Relaxed surfaces of NpAl2Si2 (P-3m1)

Miller indices refer to the conventional cell with roughly a = 4.2 Å, c = 6.7 Å. A slab's termination, or an adsorbate's site, needn't be the most stable one. Unless it was free, the lattice is the bulk crystal's, which may come from another functional.

A (11-20) slab with H added as an adsorbate (8 Al, 1 H, 4 Np and 8 Si atoms, net moment 18.1 μB), relaxed in RPBE with the first 10 atoms held:
21
Lattice="6.7108 0 0 -0.0271 7.2394 0 0 0 21.6317" pbc="T T F"
Si 4.925 2.329 6.239
Si 1.759 4.91 6.239
Np 0 0 6.552
Al 2.451 2.505 6.567
Al 4.233 4.734 6.567
Np -0.014 3.62 8.361
Al 4.316 1.26 8.454
Al 2.367 5.98 8.454
Si 1.694 1.162 8.576
Si 4.99 6.077 8.576
Si 5.02 2.45 10.565
Si 1.679 4.759 10.556
Al 2.405 2.342 10.68
Al 4.312 4.875 10.675
Np -0.014 7.219 10.744
Al 2.493 6.18 12.487
Al 4.322 1.268 12.72
Np 6.655 3.592 12.665
Si 1.778 1.288 12.868
Si 4.949 6.026 12.851
H 5.115 2.295 13.799

A (11-20) slab with CO added as an adsorbate (8 Al, 1 C, 4 Np, 1 O and 8 Si atoms, net moment 17.3 μB), relaxed in RPBE with the first 10 atoms held:
22
Lattice="6.7108 0 0 -0.0271 7.2394 0 0 0 21.6317" pbc="T T F"
Si 4.925 2.329 6.239
Si 1.759 4.91 6.239
Np 0 0 6.552
Al 2.451 2.505 6.567
Al 4.233 4.734 6.567
Np -0.014 3.62 8.361
Al 4.316 1.26 8.454
Al 2.367 5.98 8.454
Si 1.694 1.162 8.576
Si 4.99 6.077 8.576
Si 5.062 2.429 10.493
Al 2.373 2.429 10.637
Si 1.723 4.848 10.617
Al 4.281 4.788 10.593
Np 6.656 7.215 10.901
Al 4.168 1.104 12.407
Np 6.606 3.658 12.625
Si 4.7 5.896 12.803
Al 2.138 6.201 12.834
Si 1.805 1.455 12.892
C 6.613 5.973 12.927
O 0.805 5.438 13.911

A (11-20) slab with CO added as an adsorbate (8 Al, 1 C, 4 Np, 1 O and 8 Si atoms, net moment 7.9 μB), relaxed in RPBE with the first 10 atoms held:
22
Lattice="6.7108 0 0 -0.0271 7.2394 0 0 0 21.6317" pbc="T T F"
Si 4.925 2.329 6.239
Si 1.759 4.91 6.239
Np 0 0 6.552
Al 2.451 2.505 6.567
Al 4.233 4.734 6.567
Np -0.014 3.62 8.361
Al 4.316 1.26 8.454
Al 2.367 5.98 8.454
Si 1.694 1.162 8.576
Si 4.99 6.077 8.576
Si 1.692 4.798 10.54
Si 5.002 2.458 10.57
Al 2.372 2.386 10.658
Al 4.283 4.889 10.686
Np 6.669 7.237 10.775
Al 4.154 0.982 12.43
Np 0.055 3.706 12.621
Al 2.293 5.975 12.748
Si 1.747 1.258 12.838
Si 4.89 5.908 12.906
C 0.585 5.021 14.59
O 0.739 5.507 15.645

A (11-20) slab (8 Al, 4 Np and 8 Si atoms, net moment 18.5 μB), relaxed in RPBE with the first 10 atoms held:
20
Lattice="6.7108 0 0 -0.0271 7.2394 0 0 0 21.6317" pbc="T T F"
Si 4.925 2.329 6.239
Si 1.759 4.91 6.239
Np 0 0 6.552
Al 2.451 2.505 6.567
Al 4.233 4.734 6.567
Np -0.014 3.62 8.361
Al 4.316 1.26 8.454
Al 2.367 5.98 8.454
Si 1.694 1.162 8.576
Si 4.99 6.077 8.576
Si 4.999 2.457 10.556
Si 1.675 4.78 10.552
Al 2.368 2.356 10.679
Al 4.303 4.88 10.677
Np 6.709 0.002 10.777
Al 4.243 1.112 12.567
Np 6.691 3.621 12.577
Al 2.431 6.127 12.558
Si 1.765 1.292 12.898
Si 4.901 5.946 12.897
